Relaxed surfaces of CaMg2Se3 (I4/mmm)

Miller indices refer to the conventional cell with roughly a = 4.0 Å, c = 16.7 Å. A slab's termination, or an adsorbate's site, needn't be the most stable one. Unless it was free, the lattice is the bulk crystal's, which may come from another functional.

A (110) slab (5 Ca, 10 Mg and 15 Se atoms), relaxed in r2SCAN+rVV10:
30
Lattice="5.6533 0 0 -2.8266 8.3605 0 0 0 26.3266" pbc="T T F"
Se 2.827 0 7.296
Ca 0 0 7.406
Se 0 2.909 7.583
Se 2.827 5.451 7.583
Mg 2.827 2.8 7.81
Mg 0 5.561 7.81
Se 0 0 10.277
Ca 2.827 0 10.267
Mg 0 2.794 10.327
Mg 2.827 5.567 10.327
Se 2.827 2.869 10.435
Se 0 5.492 10.435
Ca 0 0 13.163
Se 2.827 0 13.163
Mg 2.827 2.797 13.163
Se 0 2.876 13.163
Se 2.827 5.485 13.163
Mg 0 5.563 13.163
Se 2.827 2.869 15.891
Se 0 5.492 15.891
Se 0 0 16.05
Mg 0 2.794 16
Mg 2.827 5.567 16
Ca 2.827 0 16.06
Mg 2.827 2.8 18.517
Mg 0 5.561 18.517
Se 0 2.909 18.744
Se 2.827 5.451 18.744
Ca 0 0 18.92
Se 2.827 0 19.03

A (001) slab (2 Ca, 4 Mg and 6 Se atoms), relaxed in r2SCAN+rVV10 with the first 4 atoms held:
12
Lattice="3.9975 0 0 0 3.9975 0 0 0 28.9277" pbc="T T F"
Ca 0 0 13.057
Se 1.999 1.999 13.057
Se 0 0 15.94
Mg 1.999 1.999 15.87
Se 1.999 1.999 7.433
Mg 0 0 7.627
Mg 1.999 1.999 10.146
Se 0 0 10.194
Se 1.999 1.999 18.523
Mg 0 0 18.633
Ca 1.999 1.999 21.338
Se 0 0 21.439

A (112) slab (10 Ca, 20 Mg and 30 Se atoms), relaxed in r2SCAN+rVV10:
60
Lattice="5.6533 0 0 0 17.6507 0 0 0 28.4087" pbc="T T F"
Se 2.827 0.447 7.257
Ca 0 0.393 7.428
Se 0 11.508 8.473
Se 0 2.858 8.644
Mg 2.827 2.621 8.707
Mg 2.827 11.632 8.833
Se 2.827 5.125 9.393
Se 2.827 14.028 9.385
Mg 0 13.878 9.565
Mg 0 5.239 9.68
Se 0 16.638 9.922
Ca 2.827 16.803 9.929
Se 0 7.878 10.033
Ca 2.827 7.81 10.165
Mg 0 10.512 10.964
Mg 0 1.807 11.127
Se 2.827 1.761 11.22
Se 2.827 10.534 11.151
Mg 2.827 4.357 12.016
Se 0 13.047 12.046
Mg 2.827 13.205 12.007
Se 0 4.284 12.128
Ca 0 15.866 12.763
Se 2.827 15.851 12.763
Se 2.827 7.014 12.901
Ca 0 7.06 12.891
Mg 2.827 0.83 13.729
Se 0 0.909 13.744
Mg 2.827 9.659 13.78
Se 0 9.753 13.798
Se 2.827 12.196 14.611
Mg 0 12.29 14.629
Se 2.827 3.389 14.665
Mg 0 3.469 14.68
Se 0 14.936 15.507
Ca 2.827 14.89 15.518
Se 0 6.099 15.646
Ca 2.827 6.084 15.646
Se 2.827 0.015 16.281
Mg 0 8.745 16.402
Se 2.827 8.903 16.363
Mg 0 17.592 16.393
Se 0 2.538 17.188
Mg 2.827 2.491 17.281
Se 0 11.415 17.258
Mg 2.827 11.438 17.444
Ca 0 14.139 18.244
Se 2.827 14.072 18.376
Ca 0 5.146 18.479
Se 2.827 5.311 18.486
Mg 2.827 16.71 18.728
Mg 2.827 8.072 18.844
Se 0 7.921 19.024
Se 0 16.824 19.016
Mg 0 10.318 19.575
Mg 0 1.677 19.702
Se 2.827 1.441 19.765
Se 2.827 10.442 19.936
Ca 2.827 3.906 20.981
Se 0 3.852 21.152
